Relaxed structures from a DFT study of O on P's site in GaP (F-43m)

They can include metastable forms, forms that only their symmetry keeps from distorting, and reference structures, such as a clean host or a free molecule. Many lattices were held, and may come from another functional. Learned potentials proposed many of the starting structures, and made any amorphous part.

A supercell with the defect (108 Ga, 1 O and 107 P atoms, charge -1), relaxed in r2SCAN:
216
Lattice="0 0 16.3558 0 16.3559 0 -16.3559 0 0" pbc="T T T"
Ga -16.327 0.028 0.038
Ga -5.478 0.035 0.008
Ga -13.615 2.733 0.003
Ga -8.196 2.73 0.002
Ga -2.725 2.724 0
Ga -16.351 5.442 -0.001
Ga -5.459 5.447 -0.001
Ga -10.888 5.46 0
Ga -2.731 8.142 0.005
Ga -10.918 16.342 -0.001
P -3.924 12.372 1.198
P -1.372 9.542 1.319
P -6.776 9.574 1.344
P -15.104 12.24 1.251
P -14.972 1.399 1.385
P -9.55 1.352 1.364
P -4.101 1.384 1.375
P -12.252 4.099 1.365
P -6.829 4.092 1.366
P -1.363 4.089 1.368
P -14.986 6.807 1.361
P -9.528 6.838 1.358
P -4.098 6.797 1.372
P -12.276 9.546 1.353
P -9.541 12.268 1.357
P -12.286 14.977 1.358
P -6.812 14.997 1.362
P -1.368 15.073 1.399
Ga -5.362 13.629 2.637
Ga -13.63 -0.002 2.727
Ga -16.353 2.74 2.741
Ga -10.903 2.722 2.729
Ga -5.461 2.736 2.735
Ga -2.725 5.447 2.733
Ga -13.624 5.453 2.731
Ga -8.18 5.465 2.727
Ga -10.902 8.196 2.722
Ga -5.445 8.193 2.719
Ga 0.001 8.19 2.699
Ga -13.696 10.915 2.658
Ga -8.157 10.917 2.712
Ga -2.724 10.953 2.654
Ga -10.915 13.625 2.719
Ga -0.024 13.639 2.684
Ga -8.181 16.346 2.73
Ga -2.734 0.035 2.753
P -6.768 12.289 4.042
P -12.266 1.358 4.096
P -6.82 1.36 4.095
P -1.36 1.385 4.112
P -14.986 4.098 4.104
P -9.54 4.093 4.089
P -4.092 4.092 4.103
P -12.26 6.825 4.087
P -6.812 6.83 4.085
P -1.359 6.827 4.077
P -15.002 9.547 4.074
P -9.529 9.557 4.079
P -4.07 9.573 4.05
P -12.303 12.256 4.053
P -1.364 12.273 4.07
P -14.999 14.979 4.07
P -9.549 14.983 4.091
P -4.087 14.997 4.087
Ga -13.63 8.19 5.444
Ga -8.176 8.19 5.449
Ga -2.722 8.203 5.431
Ga -10.913 10.912 5.433
Ga -5.439 10.917 5.431
Ga -0.005 10.914 5.442
Ga -13.639 13.625 5.443
Ga -8.16 13.624 5.434
Ga -2.722 13.631 5.445
Ga -0.002 16.343 5.446
Ga -13.633 2.716 5.462
Ga -8.18 2.727 5.455
Ga -2.728 2.73 5.471
Ga -10.904 5.454 5.452
Ga -5.453 5.466 5.454
Ga 0.001 5.463 5.457
Ga -10.909 16.346 5.462
Ga -5.456 16.346 5.456
P -14.994 1.341 6.82
P -9.544 1.359 6.819
P -4.089 1.352 6.825
P -12.266 4.086 6.816
P -6.814 4.093 6.814
P -1.356 4.087 6.824
P -14.989 6.827 6.817
P -9.537 6.819 6.811
P -4.084 6.838 6.803
P -12.264 9.55 6.81
P -1.361 9.55 6.812
P -6.805 9.556 6.803
P -14.997 12.266 6.816
P -9.539 12.269 6.813
P -4.082 12.268 6.815
P -12.277 14.98 6.821
P -6.817 14.983 6.824
P -1.362 14.985 6.819
Ga -10.91 2.718 8.184
Ga -5.455 2.722 8.177
Ga -0.005 2.698 8.188
Ga -13.631 5.45 8.177
Ga -8.178 5.454 8.178
Ga -2.726 5.459 8.163
Ga -16.352 8.193 8.183
Ga -10.9 8.183 8.174
Ga -5.448 8.195 8.176
Ga -13.629 10.907 8.185
Ga -8.16 10.911 8.186
Ga -2.715 10.913 8.188
Ga -10.924 13.618 8.198
Ga -5.444 13.624 8.189
Ga -0.007 13.621 8.195
Ga -13.645 16.329 8.2
Ga -8.187 16.346 8.183
Ga -2.725 16.341 8.193
P -12.271 1.346 9.545
P -6.822 1.357 9.54
P -14.988 4.067 9.534
P -9.542 4.086 9.54
P -4.091 4.098 9.527
P -12.261 6.813 9.535
P -6.813 6.824 9.534
P -1.353 6.8 9.524
P -9.536 9.549 9.538
P -4.079 9.545 9.55
P -1.361 1.332 9.569
P -14.992 9.554 9.551
P -12.307 12.276 9.581
P -6.78 12.256 9.576
P -1.358 12.259 9.567
P -15.007 14.97 9.574
P -9.547 14.98 9.551
P -4.084 14.976 9.561
Ga -13.638 2.701 10.912
Ga -8.187 2.716 10.907
Ga -2.728 2.731 10.89
Ga -16.351 5.432 10.891
Ga -10.903 5.45 10.905
Ga -5.457 5.452 10.899
Ga -13.623 8.181 10.897
Ga -8.17 8.189 10.903
Ga -2.721 8.152 10.883
Ga -10.911 10.907 10.903
Ga -8.169 13.624 10.913
Ga -2.71 13.63 10.947
Ga -10.926 16.329 10.919
Ga -5.452 16.354 10.904
Ga -16.313 10.935 10.957
Ga -5.385 10.914 10.969
Ga -13.735 13.574 11.01
Ga -0.024 16.294 10.969
P -4.109 1.397 12.248
P -14.968 6.778 12.243
P -1.321 9.471 12.219
P -15.006 1.343 12.28
P -9.546 1.341 12.268
P -12.26 4.067 12.262
P -6.829 4.097 12.261
P -1.361 4.081 12.262
P -9.542 6.826 12.263
P -4.087 6.807 12.26
P -6.801 9.547 12.276
P -12.277 9.553 12.265
P -9.543 12.266 12.271
P -12.3 14.97 12.281
P -6.796 14.978 12.274
P -3.978 12.237 12.377
P -15.17 12.344 12.444
P -1.379 14.935 12.366
Ga -2.763 0.025 13.602
Ga -10.914 2.698 13.635
Ga -5.466 2.738 13.627
Ga -0.009 2.714 13.639
Ga -13.617 5.432 13.626
Ga -2.725 5.442 13.625
Ga -8.183 5.462 13.629
Ga -16.327 8.13 13.603
Ga -10.909 8.192 13.625
Ga -5.426 8.19 13.628
Ga -13.683 10.935 13.586
Ga -8.168 10.914 13.635
Ga -10.92 13.621 13.637
Ga -8.171 16.343 13.633
Ga -2.534 10.806 13.698
Ga -5.41 13.637 13.653
Ga -13.694 16.294 13.655
Ga -0.582 13.512 14.215
O -1.084 11.566 14.711
P -12.295 1.333 14.991
P -6.837 1.385 14.99
P -1.37 1.356 15
P -14.988 4.081 14.991
P -9.55 4.087 14.987
P -4.093 4.088 14.993
P -12.25 6.8 14.983
P -6.804 6.826 14.989
P -1.356 6.798 14.986
P -14.944 9.472 14.951
P -9.539 9.55 14.991
P -4.045 9.541 15.001
P -12.294 12.26 14.987
P -6.796 12.272 14.993
P -15.092 14.938 15.01
P -9.544 14.985 14.992
P -4.125 15.07 14.998
Ga -2.442 13.79 16.075
Ga -0.069 10.808 16.162
Ga -10.915 10.914 16.344
Ga -13.672 13.632 16.34
Ga -13.609 8.152 16.351
Ga -8.156 8.204 16.351
Ga -5.38 10.953 16.352
Ga -8.171 13.631 16.352

A supercell with the defect (108 Ga, 1 O and 107 P atoms, charge +1), relaxed in r2SCAN:
216
Lattice="0 0 16.3558 0 16.3559 0 -16.3559 0 0" pbc="T T T"
Ga -5.453 -0.001 -0.001
Ga -2.729 2.723 -0.001
Ga -13.635 8.173 -0.001
Ga -8.18 8.169 0.008
Ga -10.914 10.893 0.011
Ga -13.638 13.627 0.008
Ga -8.199 13.609 0.027
P -6.82 4.058 1.333
P -1.394 14.988 1.333
P -14.991 1.357 1.356
P -9.534 1.351 1.353
P -4.093 1.359 1.359
P -12.266 4.082 1.362
P -1.365 4.087 1.357
P -14.996 6.811 1.363
P -9.542 6.803 1.365
P -4.095 6.816 1.356
P -12.275 9.532 1.371
P -1.37 9.541 1.362
P -6.82 9.551 1.353
P -15.005 12.265 1.365
P -9.556 12.251 1.382
P -4.1 12.273 1.354
P -12.256 14.987 1.353
P -6.82 14.988 1.36
Ga -16.351 2.727 2.719
Ga -10.899 2.72 2.72
Ga -5.455 2.724 2.72
Ga -8.176 5.435 2.715
Ga -13.629 5.451 2.725
Ga -2.725 5.457 2.719
Ga -10.903 8.173 2.731
Ga -5.455 8.185 2.719
Ga -0.001 8.179 2.725
Ga -13.635 10.904 2.731
Ga -8.18 10.896 2.735
Ga -2.732 10.909 2.721
Ga -10.911 13.627 2.735
Ga -5.457 13.63 2.726
Ga -0.017 13.631 2.716
Ga -13.623 16.352 2.719
Ga -8.178 16.35 2.725
Ga -2.728 16.353 2.72
P -12.26 1.357 4.087
P -6.816 1.362 4.086
P -1.359 1.36 4.078
P -14.991 4.087 4.087
P -9.539 4.082 4.089
P -4.092 4.093 4.078
P -12.267 6.812 4.092
P -6.822 6.821 4.082
P -1.365 6.817 4.087
P -14.996 9.541 4.092
P -9.542 9.539 4.1
P -4.095 9.547 4.088
P -12.269 12.265 4.101
P -6.816 12.266 4.091
P -1.371 12.269 4.09
P -14.986 14.986 4.083
P -9.542 14.991 4.09
P -4.09 14.992 4.086
Ga -16.344 0.004 5.44
Ga -5.449 0.003 5.442
Ga -13.623 2.727 5.447
Ga -2.715 2.736 5.435
Ga -16.351 5.457 5.447
Ga -5.448 5.464 5.44
Ga -2.725 8.185 5.447
Ga -8.18 13.628 5.449
Ga -8.178 2.72 5.451
Ga -10.901 5.452 5.452
Ga -13.629 8.179 5.453
Ga -8.176 8.188 5.469
Ga -10.901 10.907 5.465
Ga -5.456 10.906 5.457
Ga -0.001 10.907 5.453
Ga -13.62 13.631 5.47
Ga -2.732 13.63 5.452
Ga -10.902 16.352 5.456
P -14.982 1.361 6.811
P -9.538 1.357 6.823
P -4.082 1.37 6.799
P -12.262 4.088 6.816
P -6.819 4.1 6.803
P -1.358 4.094 6.81
P -14.991 6.817 6.816
P -9.539 6.815 6.822
P -4.091 6.826 6.811
P -12.266 9.542 6.822
P -1.365 9.547 6.817
P -6.82 9.571 6.846
P -14.994 12.269 6.823
P -9.532 12.276 6.832
P -4.095 12.271 6.824
P -12.237 14.988 6.846
P -6.812 14.996 6.806
P -1.352 14.989 6.804
Ga -2.693 0.025 8.144
Ga -5.427 2.76 8.144
Ga -16.339 2.737 8.167
Ga -10.904 2.723 8.181
Ga -13.623 5.457 8.177
Ga -8.178 5.452 8.184
Ga -2.715 5.469 8.167
Ga -16.351 8.185 8.177
Ga -10.899 8.184 8.184
Ga -5.455 8.184 8.18
Ga -13.625 10.909 8.184
Ga -8.175 10.95 8.229
Ga -2.729 10.905 8.181
Ga -10.858 13.632 8.229
Ga -5.473 13.628 8.171
Ga 0 13.63 8.185
Ga -8.181 16.335 8.17
Ga -13.624 16.353 8.18
P -12.263 1.359 9.545
P -6.835 1.391 9.513
P -1.347 1.371 9.533
P -14.982 4.093 9.543
P -9.538 4.08 9.546
P -4.082 4.105 9.533
P -12.261 6.817 9.547
P -6.816 6.818 9.542
P -1.359 6.826 9.543
P -14.991 9.547 9.547
P -4.093 9.545 9.545
P -1.372 12.27 9.547
P -14.99 14.992 9.542
P -4.061 14.975 9.514
P -9.535 9.551 9.552
P -12.257 12.273 9.552
P -6.812 12.343 9.628
P -9.465 14.996 9.628
Ga -5.227 0.226 10.678
Ga -16.346 0.003 10.901
Ga -10.903 -0.001 10.905
Ga -13.624 2.724 10.907
Ga -8.181 2.734 10.925
Ga -2.693 2.759 10.879
Ga -10.902 5.448 10.908
Ga -16.344 5.464 10.9
Ga -5.449 5.462 10.901
Ga -13.623 8.185 10.908
Ga -8.178 8.179 10.909
Ga -2.728 8.184 10.907
Ga -10.891 10.917 10.909
Ga -5.453 10.904 10.905
Ga -0.005 10.906 10.908
Ga -13.629 13.63 10.91
Ga -2.719 13.627 10.926
Ga -8.091 13.717 11.117
P -9.465 1.276 12.264
P -14.99 1.362 12.268
P -4.061 1.389 12.285
P -12.237 4.058 12.272
P -6.812 4.098 12.264
P -1.352 4.1 12.271
P -14.987 6.821 12.274
P -9.542 6.814 12.268
P -4.09 6.818 12.268
P -6.82 9.544 12.272
P -12.257 9.551 12.272
P -1.394 9.571 12.272
P -14.994 12.266 12.268
P -9.531 12.276 12.305
P -4.176 12.343 12.264
P -12.263 14.987 12.272
P -1.353 14.995 12.265
O -7.038 14.768 12.491
Ga -5.664 13.716 13.543
Ga -8.091 16.143 13.542
Ga -10.858 2.675 13.628
Ga -5.473 2.733 13.632
Ga 0 2.719 13.63
Ga -13.62 5.434 13.629
Ga -8.18 5.455 13.632
Ga -2.732 5.451 13.63
Ga -10.911 8.169 13.632
Ga -5.457 8.178 13.63
Ga -0.017 8.188 13.629
Ga -13.638 10.896 13.633
Ga -2.776 10.949 13.628
Ga -16.352 13.627 13.633
Ga -2.719 16.334 13.632
Ga -13.629 16.35 13.629
Ga -8.199 10.877 13.651
Ga -10.93 13.609 13.651
P -6.812 1.275 14.916
P -4.176 14.996 14.917
P -12.257 1.351 14.986
P -1.372 1.356 14.989
P -14.994 4.081 14.991
P -9.532 4.072 14.983
P -4.095 4.079 14.989
P -12.269 6.803 14.994
P -6.816 6.813 14.994
P -1.371 6.814 14.991
P -15.005 9.539 14.995
P -9.556 9.522 15.008
P -4.1 9.55 14.987
P -12.286 12.252 15.008
P -6.853 12.276 14.983
P -1.38 12.276 14.984
P -14.994 14.991 14.994
P -9.531 14.954 14.983
Ga -8.175 2.675 16.31
Ga -5.457 10.917 16.342
Ga -2.777 13.632 16.31
Ga -10.89 16.351 16.342
Ga -13.624 2.72 16.351
Ga -10.901 5.438 16.353
Ga -5.456 5.447 16.353
Ga -0.001 5.451 16.353
Ga -2.732 8.183 16.351
Ga -0.013 10.906 16.353
Ga -0.005 16.352 16.354
